Relaxed structures: R-3c InF3(01-12) on P-3m1 Ba5Ta4O15(0001)

2 cells of InF3(01-12) on 2 of Ba5Ta4O15(0001), with [01-1-1] along [11-20]; the film is strained by +0.6% and −1.5% in the plane and +0.4% along its normal. The learned potential PET-MAD placed the film on the substrate, for up to three pairs of terminations. DFT then relaxed up to 6 Å on each side of the interface, with the rest of the substrate held and the rest of the film rigid, and the same atoms of each slab alone.

The interface (20 Ba, 60 F, 20 In, 60 O and 16 Ta atoms), relaxed in r2SCAN+rVV10:
176
Lattice="5.779 0 0 0 10.0095 0 0 0 57.6" pbc="T T F"
Ba 0.001 3.341 7.191
Ba 2.891 8.345 7.191
O 1.406 0.821 7.503
O 4.361 0.809 7.507
O 2.891 3.374 7.509
O 1.471 5.813 7.507
O 4.295 5.826 7.503
O 0.001 8.378 7.509
Ta 5.777 0.002 8.352
Ta 2.888 5.006 8.352
Ba 2.888 1.669 9.52
Ba 5.777 6.674 9.52
O 5.778 1.703 9.823
O 1.416 4.152 9.823
O 4.365 4.154 9.82
O 2.888 6.708 9.823
O 1.476 9.159 9.82
O 4.305 9.156 9.823
Ta 0 3.337 10.867
Ta 2.889 8.342 10.867
Ba 0 0 12.091
O 2.889 0 12.091
O 1.445 2.502 12.091
O 4.334 2.502 12.091
O 0 5.005 12.091
Ba 2.889 5.005 12.091
O 1.445 7.507 12.091
O 4.334 7.507 12.091
Ta 2.889 1.668 13.315
Ta 0 6.673 13.315
O 1.459 0.842 14.343
O 4.32 0.842 14.343
O 2.889 3.32 14.343
O 1.431 5.847 14.343
O 4.348 5.847 14.343
O 0 8.325 14.343
Ba 0 3.337 14.588
Ba 2.889 8.341 14.588
Ta 0 0 15.792
Ta 2.889 5.005 15.792
O 0 1.644 16.648
O 1.466 4.183 16.648
O 4.313 4.183 16.648
O 2.889 6.649 16.648
O 1.424 9.187 16.648
O 4.355 9.187 16.648
Ba 2.889 1.668 17.177
Ba 0 6.673 17.177
Ba 0 3.337 18.787
Ba 2.889 8.341 18.787
O 1.424 0.822 19.316
O 4.355 0.822 19.316
O 2.889 3.361 19.316
O 1.466 5.827 19.316
O 4.313 5.827 19.316
O 0 8.365 19.316
Ta 0 0 20.172
Ta 2.889 5.005 20.172
Ba 2.889 1.668 21.376
Ba 0 6.673 21.376
O 0 1.685 21.621
O 1.431 4.162 21.621
O 4.348 4.162 21.621
O 2.889 6.689 21.621
O 1.459 9.167 21.621
O 4.32 9.167 21.621
Ta 0 3.337 22.65
Ta 2.889 8.341 22.65
Ba 0 0 23.873
O 2.889 0 23.873
O 1.445 2.502 23.873
O 4.334 2.502 23.873
O 0 5.005 23.873
Ba 2.889 5.005 23.873
O 1.445 7.507 23.873
O 4.334 7.507 23.873
Ta 2.892 1.668 25.091
Ta 0.002 6.674 25.091
O 4.33 0.885 26.141
O 2.853 3.306 26.142
O 4.382 5.822 26.145
O 5.744 8.31 26.143
O 1.497 0.818 26.151
O 1.433 5.891 26.156
Ba 0.009 3.333 26.445
Ba 2.892 8.339 26.449
Ta 2.908 5.001 27.616
Ta 5.776 10.006 27.614
O 0.146 1.617 28.476
O 4.232 4.051 28.463
O 1.431 4.317 28.483
O 3.061 6.618 28.486
O 1.324 9.065 28.484
O 4.293 9.327 28.457
Ba 2.876 1.674 28.76
Ba 0.036 6.662 28.765
F 2.985 0.947 31.442
F 0.062 5.781 31.439
F 3.023 3.543 32.027
F 0.134 3.114 32.06
F 0.613 8.15 32.158
F 3.534 8.551 32.207
In 1.381 4.625 32.714
In 4.279 2.056 32.771
In 4.739 7.008 32.811
In 1.859 9.674 32.756
F 5.77 0.602 32.895
F 2.861 6.079 32.867
F 2.803 1.134 33.905
F 5.692 5.514 33.901
F 4.846 2.802 34.632
F 1.972 3.884 34.59
F 1.836 8.777 34.645
F 4.729 7.898 34.682
F 1.103 1.222 35.989
F 3.988 5.419 35.995
F 4.055 0.342 36.076
F 1.174 6.298 36.068
In 5.08 2.062 36.572
In 2.186 4.566 36.56
In 5.089 7.074 36.568
In 2.194 9.562 36.556
F 3.294 2.917 37.171
F 0.391 3.724 37.155
F 3.294 7.922 37.171
F 0.391 8.729 37.155
F 2.477 0.345 38.461
F 5.426 1.282 38.452
F 2.477 5.35 38.461
F 5.426 6.287 38.452
F 4.609 3.71 39.738
F 4.609 8.714 39.738
F 1.735 2.905 39.761
F 1.735 7.91 39.761
In 5.711 2.063 40.357
In 2.822 4.567 40.357
In 5.711 7.068 40.357
In 2.822 9.572 40.357
F 1.033 0.415 40.972
F 3.91 1.222 40.955
F 1.033 5.42 40.972
F 3.91 6.226 40.955
F 0.216 2.848 42.261
F 3.166 3.785 42.253
F 0.216 7.853 42.261
F 3.166 8.789 42.253
F 2.348 1.207 43.538
F 2.348 6.212 43.538
F 5.254 0.403 43.561
F 5.254 5.407 43.561
In 0.562 2.065 44.157
In 3.45 4.565 44.157
In 0.562 7.07 44.157
In 3.45 9.57 44.157
F 4.544 2.922 44.764
F 1.656 3.722 44.763
F 4.544 7.926 44.764
F 1.656 8.727 44.763
F 3.709 0.452 45.995
F 3.709 5.456 45.995
F 0.849 1.366 46.125
F 0.849 6.371 46.125
F 2.986 2.872 47.435
F 5.716 3.678 47.357
F 2.986 7.877 47.435
F 5.716 8.683 47.357
In 3.979 4.609 47.843
In 3.979 9.614 47.843
In 1.115 2.071 48.093
In 1.115 7.076 48.093
F 2.235 0.352 48.554
F 5.087 1.1 48.65
F 2.235 5.356 48.554
F 5.087 6.104 48.65
F 1.269 2.943 49.828
F 1.269 7.948 49.828

The strained slab of R-3c InF3(01-12) alone (60 F and 20 In atoms), relaxed in r2SCAN+rVV10:
80
Lattice="5.779 0 0 0 10.0095 0 0 0 32" pbc="T T F"
F 3.133 0.75 6.823
F 0.245 5.597 6.825
F 0.243 2.967 7.396
F 3.132 3.381 7.399
F 0.773 8.008 7.524
F 3.663 8.346 7.519
In 4.397 1.885 8.115
In 1.507 4.461 8.118
In 4.907 6.835 8.141
In 2.019 9.519 8.142
F 0.14 0.453 8.21
F 3.024 5.897 8.212
F 2.938 0.985 9.295
F 0.039 5.353 9.295
F 4.99 2.638 9.97
F 2.102 3.708 9.972
F 4.863 7.741 10.014
F 1.977 8.612 10.015
F 1.221 1.07 11.337
F 4.185 0.193 11.444
F 4.108 5.279 11.351
F 1.301 6.159 11.426
In 5.203 1.921 11.924
In 2.31 4.427 11.926
In 5.213 6.935 11.916
In 2.319 9.421 11.918
F 3.418 2.776 12.53
F 0.516 3.582 12.513
F 3.418 7.78 12.53
F 0.516 8.587 12.513
F 2.602 0.204 13.819
F 5.551 1.141 13.811
F 2.602 5.209 13.819
F 5.551 6.145 13.811
F 1.86 2.763 15.12
F 4.733 3.568 15.097
F 1.86 7.768 15.12
F 4.733 8.573 15.097
In 0.057 1.921 15.715
In 2.947 4.425 15.716
In 0.057 6.926 15.715
In 2.947 9.43 15.716
F 1.157 0.273 16.33
F 4.034 1.08 16.314
F 1.157 5.278 16.33
F 4.034 6.085 16.314
F 0.341 2.706 17.62
F 3.29 3.643 17.611
F 0.341 7.711 17.62
F 3.29 8.648 17.611
F 5.378 0.261 18.92
F 2.472 1.065 18.897
F 5.378 5.266 18.92
F 2.472 6.07 18.897
In 0.686 1.923 19.516
In 3.575 4.423 19.516
In 0.686 6.928 19.516
In 3.575 9.428 19.516
F 4.668 2.78 20.122
F 1.78 3.58 20.122
F 4.668 7.785 20.122
F 1.78 8.585 20.122
F 3.834 0.31 21.354
F 3.834 5.315 21.354
F 0.973 1.225 21.483
F 0.973 6.229 21.483
F 0.061 3.536 22.716
F 0.061 8.541 22.716
F 3.11 2.731 22.793
F 3.11 7.735 22.793
In 4.104 4.468 23.202
In 4.104 9.473 23.202
In 1.24 1.93 23.451
In 1.24 6.935 23.451
F 2.36 0.21 23.913
F 2.36 5.215 23.913
F 5.211 0.958 24.008
F 5.211 5.963 24.008
F 1.394 2.801 25.187
F 1.394 7.806 25.187
